Relaxed structures from a DFT study of C6H6 adsorbed on Mo(110) precovered with 10.7 O per nm²

They can include metastable forms and reference structures, such as a clean host or a free molecule. Learned potentials proposed many of the starting structures, and made any amorphous part.

A slab (C6H6Mo64O12), relaxed in rev-vdW-DF2 with the first 32 atoms held:
88
Lattice="10.9074 0 0 -3.6358 10.2836 0 0 0 22.5" pbc="T T F"
Mo 0 0 6
Mo 2.727 0 6
Mo 5.454 0 6
Mo 8.181 0 6
Mo -0.909 2.571 6
Mo 1.818 2.571 6
Mo 4.545 2.571 6
Mo 7.272 2.571 6
Mo -1.818 5.142 6
Mo 0.909 5.142 6
Mo 3.636 5.142 6
Mo 6.363 5.142 6
Mo -2.727 7.713 6
Mo 0 7.713 6
Mo 2.727 7.713 6
Mo 5.454 7.713 6
Mo 0.909 1.285 8.226
Mo 3.636 1.285 8.226
Mo 6.363 1.285 8.226
Mo 9.089 1.285 8.226
Mo 0 3.856 8.226
Mo 2.727 3.856 8.226
Mo 5.454 3.856 8.226
Mo 8.181 3.856 8.226
Mo -0.909 6.427 8.226
Mo 1.818 6.427 8.226
Mo 4.545 6.427 8.226
Mo 7.272 6.427 8.226
Mo -1.818 8.998 8.226
Mo 0.909 8.998 8.226
Mo 3.636 8.998 8.226
Mo 6.363 8.998 8.226
Mo 7.278 2.568 10.439
Mo 6.375 5.142 10.449
Mo -0.905 10.272 10.449
Mo 1.823 10.279 10.439
Mo 4.565 10.269 10.423
Mo -0.889 2.548 10.467
Mo 1.875 2.537 10.506
Mo 4.586 2.542 10.479
Mo -1.796 5.129 10.481
Mo 0.959 5.107 10.495
Mo 3.687 5.099 10.506
Mo -2.719 7.707 10.468
Mo 0.02 7.697 10.481
Mo 2.755 7.701 10.466
Mo 5.472 7.703 10.466
Mo -3.621 10.27 10.466
Mo 9.15 1.323 12.639
Mo 8.317 3.884 12.634
Mo 0.929 8.862 12.633
Mo 3.621 8.929 12.639
Mo 3.761 1.138 12.736
Mo 1.009 1.223 12.707
Mo 6.517 1.176 12.665
Mo 0.158 3.81 12.719
Mo 5.635 3.787 12.735
Mo 1.915 6.294 12.719
Mo -0.814 6.361 12.742
Mo 4.637 6.354 12.707
Mo 7.352 6.424 12.701
Mo -1.788 8.924 12.701
Mo 6.341 9.013 12.738
Mo 2.916 3.723 12.84
O 2.256 0.272 13.894
O 10.384 0.384 13.88
O 1.45 2.876 13.932
O 9.565 2.949 13.851
O 0.501 5.431 13.934
O 3.225 5.387 13.932
O 5.951 5.495 13.894
O 8.657 5.471 13.896
O -0.454 8.012 13.896
O 2.226 7.996 13.85
O 4.917 8.079 13.88
O 7.689 8.06 13.895
C 4.822 0.621 14.841
C 6.476 2.957 14.839
C 6.27 0.491 14.922
C 7.08 1.635 14.922
C 4.214 1.919 14.946
C 5.049 3.1 14.945
H 8.127 1.563 15.227
H 7.093 3.797 15.171
H 3.05 9.811 15.226
H 0.599 10.043 15.172
H 3.206 1.991 15.361
H 4.647 4.027 15.36

A slab (C6H6Mo64O12), relaxed in rev-vdW-DF2 with the first 32 atoms held:
88
Lattice="10.9074 0 0 -3.6358 10.2836 0 0 0 22.5" pbc="T T F"
Mo 0 0 6
Mo 2.727 0 6
Mo 5.454 0 6
Mo 8.181 0 6
Mo -0.909 2.571 6
Mo 1.818 2.571 6
Mo 4.545 2.571 6
Mo 7.272 2.571 6
Mo -1.818 5.142 6
Mo 0.909 5.142 6
Mo 3.636 5.142 6
Mo 6.363 5.142 6
Mo -2.727 7.713 6
Mo 0 7.713 6
Mo 2.727 7.713 6
Mo 5.454 7.713 6
Mo 0.909 1.285 8.226
Mo 3.636 1.285 8.226
Mo 6.363 1.285 8.226
Mo 9.089 1.285 8.226
Mo 0 3.856 8.226
Mo 2.727 3.856 8.226
Mo 5.454 3.856 8.226
Mo 8.181 3.856 8.226
Mo -0.909 6.427 8.226
Mo 1.818 6.427 8.226
Mo 4.545 6.427 8.226
Mo 7.272 6.427 8.226
Mo -1.818 8.998 8.226
Mo 0.909 8.998 8.226
Mo 3.636 8.998 8.226
Mo 6.363 8.998 8.226
Mo 2.783 0.013 10.443
Mo 5.489 0.016 10.437
Mo 8.236 0.005 10.405
Mo 7.255 2.576 10.425
Mo 5.507 7.692 10.442
Mo -3.574 10.275 10.43
Mo 1.835 2.553 10.462
Mo 4.55 2.552 10.476
Mo 9.992 2.555 10.457
Mo 0.895 5.139 10.516
Mo 3.616 5.143 10.507
Mo 9.056 5.149 10.524
Mo 6.311 5.157 10.487
Mo -2.683 7.688 10.472
Mo 0.054 7.694 10.477
Mo 2.789 7.704 10.451
Mo 9.173 1.296 12.623
Mo 8.109 3.805 12.598
Mo -1.532 9.027 12.594
Mo 1.205 9.008 12.583
Mo 3.899 9.021 12.56
Mo 6.606 9.07 12.617
Mo 1.02 1.208 12.712
Mo 6.548 1.227 12.677
Mo -0.048 3.734 12.689
Mo 2.683 3.651 12.693
Mo 5.393 3.669 12.686
Mo 3.781 1.126 12.941
Mo 1.247 6.34 12.922
Mo 3.984 6.342 12.891
Mo 6.696 6.403 12.905
Mo -1.474 6.406 12.984
O 2.588 7.763 13.63
O -0.109 7.794 13.696
O 5.257 7.826 13.67
O 8.017 7.817 13.691
O 9.378 2.914 13.845
O 10.442 0.379 13.889
O 1.285 2.853 13.918
O 2.658 5.245 13.924
O 5.35 5.281 13.913
O 8.041 5.31 13.939
O 2.238 0.219 13.964
O -0.098 5.311 13.973
C 6.29 2.662 14.734
C 6.377 0.191 14.836
C 4.911 0.147 14.861
C 7.049 1.431 14.898
C 4.844 2.622 14.952
H 6.812 3.572 15.043
C 4.204 1.372 15.144
H 3.288 9.572 15.125
H 8.084 1.492 15.237
H 0.804 9.511 15.222
H 4.346 3.517 15.333
H 3.237 1.339 15.644

A slab (C6H6Mo64O12), relaxed in rev-vdW-DF2 with the first 32 atoms held:
88
Lattice="10.9074 0 0 -3.6358 10.2836 0 0 0 22.5" pbc="T T F"
Mo 0 0 6
Mo 2.727 0 6
Mo 5.454 0 6
Mo 8.181 0 6
Mo -0.909 2.571 6
Mo 1.818 2.571 6
Mo 4.545 2.571 6
Mo 7.272 2.571 6
Mo -1.818 5.142 6
Mo 0.909 5.142 6
Mo 3.636 5.142 6
Mo 6.363 5.142 6
Mo -2.727 7.713 6
Mo 0 7.713 6
Mo 2.727 7.713 6
Mo 5.454 7.713 6
Mo 0.909 1.285 8.226
Mo 3.636 1.285 8.226
Mo 6.363 1.285 8.226
Mo 9.089 1.285 8.226
Mo 0 3.856 8.226
Mo 2.727 3.856 8.226
Mo 5.454 3.856 8.226
Mo 8.181 3.856 8.226
Mo -0.909 6.427 8.226
Mo 1.818 6.427 8.226
Mo 4.545 6.427 8.226
Mo 7.272 6.427 8.226
Mo -1.818 8.998 8.226
Mo 0.909 8.998 8.226
Mo 3.636 8.998 8.226
Mo 6.363 8.998 8.226
Mo -0.884 2.574 10.45
Mo 6.371 5.14 10.446
Mo 2.726 7.68 10.42
Mo 4.565 10.264 10.414
Mo 2.733 0.001 10.461
Mo 4.613 2.532 10.484
Mo 1.889 2.558 10.484
Mo 7.293 2.558 10.474
Mo -1.814 5.144 10.475
Mo 0.935 5.119 10.477
Mo 3.68 5.093 10.493
Mo -2.73 7.721 10.455
Mo 0.005 7.703 10.472
Mo 5.46 7.713 10.46
Mo 1.851 10.26 10.48
Mo 7.268 10.281 10.502
Mo 8.308 3.943 12.648
Mo 4.566 6.303 12.638
Mo 0.898 8.838 12.639
Mo 6.582 1.146 12.682
Mo 1.075 1.303 12.698
Mo 9.28 1.491 12.684
Mo 0.149 3.85 12.723
Mo 1.85 6.255 12.703
Mo -0.862 6.385 12.739
Mo 7.261 6.486 12.684
Mo 3.522 8.678 12.652
Mo -1.785 8.971 12.663
Mo 3.82 1.141 12.78
Mo 2.936 3.685 12.806
Mo 5.659 3.756 12.783
Mo 6.213 9.121 12.844
O 4.596 10.134 13.511
O 7.583 8.168 13.823
O 2.281 0.297 13.879
O 10.551 0.519 13.892
O 1.45 2.936 13.942
O 9.563 3.063 13.927
O 3.195 5.382 13.897
O 5.886 5.545 13.876
O 8.581 5.551 13.892
O 2.172 7.933 13.91
O -0.51 8.045 13.896
O 0.447 5.453 13.955
C 6.088 0.649 15.048
C 4.656 0.773 15.004
C 6.907 1.779 15.046
C 4.071 2.07 15.03
C 6.331 3.099 15.002
C 4.916 3.239 15.034
H 7.97 1.682 15.273
H 3.032 2.174 15.345
H 6.952 3.947 15.3
H 4.485 4.193 15.341
H 2.877 9.953 15.266
H 0.418 10.199 15.308

A slab (C6H6Mo64O12), relaxed in rev-vdW-DF2 with the first 32 atoms held:
88
Lattice="10.9074 0 0 -3.6358 10.2836 0 0 0 22.5" pbc="T T F"
Mo 0 0 6
Mo 2.727 0 6
Mo 5.454 0 6
Mo 8.181 0 6
Mo -0.909 2.571 6
Mo 1.818 2.571 6
Mo 4.545 2.571 6
Mo 7.272 2.571 6
Mo -1.818 5.142 6
Mo 0.909 5.142 6
Mo 3.636 5.142 6
Mo 6.363 5.142 6
Mo -2.727 7.713 6
Mo 0 7.713 6
Mo 2.727 7.713 6
Mo 5.454 7.713 6
Mo 0.909 1.285 8.226
Mo 3.636 1.285 8.226
Mo 6.363 1.285 8.226
Mo 9.089 1.285 8.226
Mo 0 3.856 8.226
Mo 2.727 3.856 8.226
Mo 5.454 3.856 8.226
Mo 8.181 3.856 8.226
Mo -0.909 6.427 8.226
Mo 1.818 6.427 8.226
Mo 4.545 6.427 8.226
Mo 7.272 6.427 8.226
Mo -1.818 8.998 8.226
Mo 0.909 8.998 8.226
Mo 3.636 8.998 8.226
Mo 6.363 8.998 8.226
Mo 7.278 2.568 10.44
Mo 6.375 5.142 10.448
Mo -0.905 10.272 10.449
Mo 1.823 10.279 10.439
Mo 4.565 10.269 10.424
Mo -0.888 2.548 10.466
Mo 1.876 2.537 10.507
Mo 4.586 2.542 10.479
Mo -1.796 5.129 10.481
Mo 0.959 5.107 10.494
Mo 3.687 5.099 10.506
Mo -2.718 7.707 10.468
Mo 0.02 7.697 10.481
Mo 2.755 7.701 10.466
Mo 5.472 7.704 10.466
Mo -3.621 10.27 10.466
Mo 9.15 1.323 12.64
Mo 8.316 3.883 12.634
Mo 0.929 8.862 12.633
Mo 3.622 8.929 12.639
Mo 3.762 1.138 12.735
Mo 1.01 1.223 12.707
Mo 6.518 1.175 12.666
Mo 0.16 3.811 12.718
Mo 5.637 3.788 12.735
Mo 1.915 6.293 12.719
Mo -0.814 6.361 12.742
Mo 4.637 6.354 12.707
Mo 7.353 6.424 12.701
Mo -1.787 8.924 12.702
Mo 6.343 9.013 12.738
Mo 2.916 3.723 12.842
O 2.257 0.271 13.894
O 10.384 0.384 13.88
O 1.45 2.876 13.933
O 9.567 2.95 13.85
O 0.501 5.431 13.934
O 3.226 5.388 13.933
O 5.952 5.497 13.894
O 8.657 5.47 13.896
O -0.453 8.012 13.896
O 2.226 7.995 13.85
O 4.918 8.079 13.88
O 7.69 8.06 13.895
C 4.826 0.625 14.841
C 6.481 2.959 14.84
C 6.273 0.493 14.923
C 7.084 1.636 14.922
C 4.218 1.923 14.945
C 5.055 3.103 14.944
H 8.13 1.563 15.228
H 7.098 3.799 15.173
H 3.052 9.813 15.229
H 0.6 10.049 15.172
H 3.211 1.995 15.361
H 4.653 4.029 15.362

A slab (C6H6Mo64O12), relaxed in rev-vdW-DF2 with the first 32 atoms held:
88
Lattice="10.9074 0 0 -3.6358 10.2836 0 0 0 22.5" pbc="T T F"
Mo 0 0 6
Mo 2.727 0 6
Mo 5.454 0 6
Mo 8.181 0 6
Mo -0.909 2.571 6
Mo 1.818 2.571 6
Mo 4.545 2.571 6
Mo 7.272 2.571 6
Mo -1.818 5.142 6
Mo 0.909 5.142 6
Mo 3.636 5.142 6
Mo 6.363 5.142 6
Mo -2.727 7.713 6
Mo 0 7.713 6
Mo 2.727 7.713 6
Mo 5.454 7.713 6
Mo 0.909 1.285 8.226
Mo 3.636 1.285 8.226
Mo 6.363 1.285 8.226
Mo 9.089 1.285 8.226
Mo 0 3.856 8.226
Mo 2.727 3.856 8.226
Mo 5.454 3.856 8.226
Mo 8.181 3.856 8.226
Mo -0.909 6.427 8.226
Mo 1.818 6.427 8.226
Mo 4.545 6.427 8.226
Mo 7.272 6.427 8.226
Mo -1.818 8.998 8.226
Mo 0.909 8.998 8.226
Mo 3.636 8.998 8.226
Mo 6.363 8.998 8.226
Mo 0.856 5.143 10.437
Mo 9.02 5.122 10.443
Mo 2.677 7.731 10.43
Mo 8.159 7.71 10.435
Mo 0.027 0.005 10.465
Mo 8.194 0.017 10.461
Mo 1.829 2.58 10.479
Mo 4.552 2.58 10.452
Mo 7.245 2.608 10.476
Mo 9.98 2.585 10.464
Mo 3.591 5.176 10.474
Mo 6.302 5.168 10.455
Mo -0.052 7.706 10.456
Mo 5.426 7.736 10.45
Mo -0.889 10.253 10.515
Mo 1.83 10.268 10.518
Mo 2.564 3.88 12.637
Mo -1.26 6.297 12.634
Mo 1.5 6.339 12.615
Mo 0.923 1.357 12.697
Mo 3.675 1.395 12.69
Mo 6.367 1.444 12.713
Mo 9.09 1.435 12.711
Mo -0.145 3.835 12.713
Mo 4.351 6.597 12.668
Mo 7.091 6.561 12.658
Mo 6.542 9.1 12.652
Mo 3.887 9.25 12.719
Mo 7.952 3.941 12.783
Mo 5.279 4.01 12.787
Mo -1.496 8.896 12.853
Mo 1.251 9.07 12.939
O 2.701 7.713 13.539
O -0.055 7.614 13.675
O -2.878 9.91 13.817
O -0.395 2.225 13.94
O 2.346 2.286 13.886
O 5.042 2.311 13.912
O -1.461 4.729 13.932
O 1.283 4.782 13.888
O 5.302 10.044 13.913
O -0.142 10.076 13.905
O 7.78 2.296 13.957
O 2.587 10.159 13.994
C 6.437 4.745 14.891
C 6.439 7.231 14.925
C 4.996 4.738 14.974
C 4.302 5.994 15.043
C 7.152 6.009 14.95
C 4.996 7.205 14.993
H 4.476 8.134 15.229
H 6.95 8.148 15.229
H 6.958 3.857 15.261
H 3.242 5.988 15.304
H 8.188 5.99 15.286
H 4.502 3.861 15.394

A slab (Mo64O12), relaxed in rev-vdW-DF2 with the first 32 atoms held:
76
Lattice="10.9074 0 0 -3.6358 10.2836 0 0 0 22.5" pbc="T T F"
Mo 0 0 6
Mo 2.727 0 6
Mo 5.454 0 6
Mo 8.181 0 6
Mo -0.909 2.571 6
Mo 1.818 2.571 6
Mo 4.545 2.571 6
Mo 7.272 2.571 6
Mo -1.818 5.142 6
Mo 0.909 5.142 6
Mo 3.636 5.142 6
Mo 6.363 5.142 6
Mo -2.727 7.713 6
Mo 0 7.713 6
Mo 2.727 7.713 6
Mo 5.454 7.713 6
Mo 0.909 1.285 8.226
Mo 3.636 1.285 8.226
Mo 6.363 1.285 8.226
Mo 9.089 1.285 8.226
Mo 0 3.856 8.226
Mo 2.727 3.856 8.226
Mo 5.454 3.856 8.226
Mo 8.181 3.856 8.226
Mo -0.909 6.427 8.226
Mo 1.818 6.427 8.226
Mo 4.545 6.427 8.226
Mo 7.272 6.427 8.226
Mo -1.818 8.998 8.226
Mo 0.909 8.998 8.226
Mo 3.636 8.998 8.226
Mo 6.363 8.998 8.226
Mo 4.575 2.55 10.434
Mo 7.287 2.546 10.442
Mo 1.846 10.278 10.442
Mo 4.58 10.259 10.428
Mo -0.893 2.543 10.485
Mo 1.856 2.544 10.486
Mo -1.803 5.129 10.482
Mo 0.944 5.117 10.496
Mo 3.674 5.115 10.486
Mo 6.373 5.125 10.469
Mo -2.72 7.708 10.483
Mo 0.017 7.704 10.482
Mo 2.759 7.707 10.485
Mo 5.473 7.703 10.477
Mo -3.62 10.269 10.477
Mo -0.89 10.28 10.469
Mo 6.412 1.251 12.55
Mo 0.998 1.211 12.725
Mo 3.755 1.159 12.664
Mo 9.113 1.314 12.684
Mo 2.911 3.727 12.726
Mo 0.146 3.807 12.723
Mo 5.612 3.786 12.663
Mo 8.301 3.874 12.653
Mo 1.914 6.306 12.723
Mo -0.814 6.361 12.745
Mo 4.645 6.367 12.726
Mo 7.358 6.421 12.726
Mo -1.783 8.919 12.726
Mo 0.933 8.88 12.652
Mo 3.617 8.967 12.684
Mo 6.344 9.012 12.759
O 2.398 0.312 13.871
O 10.407 0.386 13.886
O 1.494 2.857 13.882
O 9.557 2.929 13.863
O 5.96 5.348 13.871
O 0.505 5.428 13.928
O 3.259 5.353 13.883
O 8.665 5.455 13.897
O -0.436 8.011 13.897
O 2.243 8.01 13.862
O 4.923 8.056 13.886
O 7.695 8.056 13.92
